Relaxed crystal structures

Sr2Pd12Ga7 (P-6), relaxed in r2SCAN:
{"group": "P-6", "cell": {"a": 10.106, "c": 4.034}, "sites": [["Sr", "1a", 0, 0, 0], ["Sr", "1d", "1/3", "2/3", 0.5], ["Pd", "3j", 0.1242, 0.3936, 0], ["Pd", "3j", 0.3873, 0.1972, 0], ["Pd", "3k", 0.036, 0.7597, 0.5], ["Pd", "3k", 0.5539, 0.1275, 0.5], ["Ga", "1e", "2/3", "1/3", 0], ["Ga", "3j", 0.0464, 0.5977, 0], ["Ga", "3k", 0.2699, 0.0286, 0.5]]}

CaPd4Ga6 (P-6m2), relaxed in r2SCAN:
{"group": "P-6m2", "cell": {"a": 7.298, "c": 4.051}, "sites": [["Ca", "1a", 0, 0, 0], ["Pd", "1c", "1/3", "2/3", 0], ["Pd", "3k", 0.7965, 0.2035, 0.5], ["Ga", "3j", 0.5348, 0.4652, 0], ["Ga", "3k", 0.1982, 0.8018, 0.5]]}

YPd3Ga2 (P63/mmc), relaxed in r2SCAN:
{"group": "P6_3/mmc", "cell": {"a": 4.367, "c": 12.423}, "sites": [["Y", "2b", 0, 0, 0.25], ["Pd", "2a", 0, 0, 0], ["Pd", "4f", "1/3", "2/3", 0.1234], ["Ga", "4f", "1/3", "2/3", 0.5843]]}

LaPdGa (Pnma), relaxed in r2SCAN:
{"group": "Pnma", "cell": {"a": 7.289, "b": 4.642, "c": 7.707}, "sites": [["La", "4c", 0.0319, 0.25, 0.192], ["Pd", "4c", 0.2903, 0.25, 0.9023], ["Ga", "4c", 0.1638, 0.25, 0.5772]]}

LuPdGa (Pnma), relaxed in r2SCAN:
{"group": "Pnma", "cell": {"a": 6.733, "b": 4.399, "c": 7.542}, "sites": [["Lu", "4c", 0.0129, 0.25, 0.2026], ["Pd", "4c", 0.28, 0.25, 0.906], ["Ga", "4c", 0.1825, 0.25, 0.5774]]}

Pd3Cu3Ga2 (Pmmm), relaxed in r2SCAN:
{"group": "Pmmm", "cell": {"a": 3.837, "b": 3.894, "c": 7.173}, "sites": [["Pd", "1a", 0, 0, 0], ["Pd", "1c", 0, 0, 0.5], ["Pd", "1f", 0.5, 0.5, 0], ["Cu", "1h", 0.5, 0.5, 0.5], ["Cu", "2r", 0, 0.5, 0.256], ["Ga", "2s", 0.5, 0, 0.2489]]}

Pd3Cu3Ga2 (P-4m2), relaxed in r2SCAN:
{"group": "P-4m2", "cell": {"a": 3.896, "c": 7.054}, "sites": [["Pd", "1a", 0, 0, 0], ["Pd", "1b", 0.5, 0.5, 0], ["Pd", "1d", 0, 0, 0.5], ["Cu", "1c", 0.5, 0.5, 0.5], ["Ga", "2g", 0, 0.5, 0.2492], ["Cu", "2g", 0, 0.5, 0.744]]}

YPd3Ga2 (P6/mmm), relaxed in r2SCAN:
{"group": "P6/mmm", "cell": {"a": 5.533, "c": 3.957}, "sites": [["Y", "1a", 0, 0, 0], ["Ga", "2c", "1/3", "2/3", 0], ["Pd", "3g", 0.5, 0, 0.5]]}

ScPdGa (Pnma), relaxed in PBEsol:
{"group": "Pnma", "cell": {"a": 6.203, "b": 4.35, "c": 7.495}, "sites": [["Sc", "4c", -0.0087, 0.25, 0.2167], ["Pd", "4c", 0.2318, 0.25, 0.588], ["Ga", "4c", 0.2994, 0.25, 0.9193]]}
